Relaxed crystal structures

Be2TeSe (I-42d), relaxed in r2SCAN:
{"group": "I-42d", "cell": {"a": 5.412, "c": 10.811}, "sites": [["Be", "8d", 0.2779, 0.25, 0.125], ["Te", "4a", 0, 0, 0], ["Se", "4b", 0, 0, 0.5]]}

TeO2 (P41212), relaxed in r2SCAN:
{"group": "P4_12_12", "cell": {"a": 4.845, "c": 7.704}, "sites": [["Te", "4a", 0.0299, 0.0299, 0], ["O", "8b", 0.1388, 0.262, 0.184]]}

K3SiTe3 (C2/m), relaxed in r2SCAN:
{"group": "C2/m", "cell": {"a": 9.699, "b": 13.755, "c": 8.912, "beta": 117.24}, "sites": [["K", "4e", 0.25, 0.25, 0], ["K", "4h", 0, 0.1594, 0.5], ["K", "4i", 0.2923, 0, 0.3238], ["Si", "4i", 0.3928, 0, 0.8609], ["Te", "4i", 0.1387, 0, 0.8773], ["Te", "8j", 0.0972, 0.3503, 0.297]]}

Na3SbTe3 (P213), relaxed in r2SCAN:
{"group": "P2_13", "cell": {"a": 9.643}, "sites": [["Na", "4a", 0.0672, 0.0672, 0.0672], ["Na", "4a", 0.5762, 0.5762, 0.5762], ["Na", "4a", 0.84, 0.84, 0.84], ["Sb", "4a", 0.2859, 0.2859, 0.2859], ["Te", "12b", 0.0092, 0.2478, 0.3675]]}

MgTe (P63mc), relaxed in r2SCAN:
{"group": "P6_3mc", "cell": {"a": 4.579, "c": 7.453}, "sites": [["Mg", "2b", "1/3", "2/3", 0], ["Te", "2b", "1/3", "2/3", 0.3763]]}

SrTeO3 (P21/c), relaxed in r2SCAN:
{"group": "P2_1/c", "cell": {"a": 6.796, "b": 7.238, "c": 8.716, "beta": 126.73}, "sites": [["Sr", "4e", 0.139, 0.1286, 0.3695], ["Te", "4e", 0.372, 0.6689, 0.6048], ["O", "4e", 0.0881, 0.6839, 0.9799], ["O", "4e", 0.2221, 0.0297, 0.9368], ["O", "4e", 0.394, 0.5899, 0.8189]]}

CaTeO3 (P21), relaxed in r2SCAN:
{"group": "P2_1", "cell": {"a": 8.517, "b": 5.684, "c": 11.34, "beta": 110.09}, "sites": [["Ca", "2a", 0.0021, 0, 0.132], ["Ca", "2a", 0.0216, 0.9279, 0.6171], ["Ca", "2a", 0.297, 0.9829, 0.9474], ["Te", "2a", 0.2542, 0.4926, 0.1704], ["Te", "2a", 0.3069, 0.9059, 0.4728], ["Te", "2a", 0.3304, 0.4217, 0.7529], ["O", "2a", 0.0749, 0.395, 0.217], ["O", "2a", 0.1527, 0.2334, 0.7575], ["O", "2a", 0.1531, 0.726, 0.0513], ["O", "2a", 0.1719, 0.1454, 0.4952], ["O", "2a", 0.1821, 0.6733, 0.5157], ["O", "2a", 0.2061, 0.2572, 0.0474], ["O", "2a", 0.2372, 0.6952, 0.7944], ["O", "2a", 0.2397, 0.8764, 0.2997], ["O", "2a", 0.4701, 0.3127, 0.9104]]}

CaO (Fm-3m), relaxed in r2SCAN:
{"group": "Fm-3m", "cell": {"a": 4.795}, "sites": [["Ca", "4a", 0, 0, 0], ["O", "4b", 0.5, 0.5, 0.5]]}

Na2Te4O9 (P-1), relaxed in r2SCAN:
{"group": "P-1", "cell": {"a": 6.901, "b": 7.389, "c": 10.528, "alpha": 109.88, "beta": 90.44, "gamma": 110.11}, "sites": [["Na", "2i", 0.0194, 0.3221, 0.3641], ["Na", "2i", 0.477, 0.7187, 0.4877], ["Te", "2i", 0.0133, 0.7864, 0.9912], ["Te", "2i", 0.0276, 0.8276, 0.3317], ["Te", "2i", 0.4572, 0.1326, 0.7841], ["Te", "2i", 0.4788, 0.2946, 0.1955], ["O", "2i", 0.0342, 0.3386, 0.8589], ["O", "2i", 0.0366, 0.3743, 0.5963], ["O", "2i", 0.0598, 0.996, 0.8845], ["O", "2i", 0.2815, 0.3588, 0.0927], ["O", "2i", 0.2846, 0.1861, 0.6665], ["O", "2i", 0.3322, 1.0007, 0.1135], ["O", "2i", 0.3387, 0.8311, 0.3343], ["O", "2i", 0.3388, 0.842, 0.7001], ["O", "2i", 0.3638, 0.3593, 0.3534]]}

Mg2Te3O8 (C2/c), relaxed in r2SCAN:
{"group": "C2/c", "cell": {"a": 12.64, "b": 5.232, "c": 11.616, "beta": 98.52}, "sites": [["Mg", "8f", 0.2322, 0.1917, 0.3528], ["Te", "4e", 0, 0.8405, 0.25], ["Te", "8f", 0.1366, 0.1881, 0.0568], ["O", "8f", 0.0804, 0.0659, 0.3528], ["O", "8f", 0.1143, 0.1334, 0.636], ["O", "8f", 0.2005, 0.3544, 0.1926], ["O", "8f", 0.2369, 0.4916, 0.9733]]}
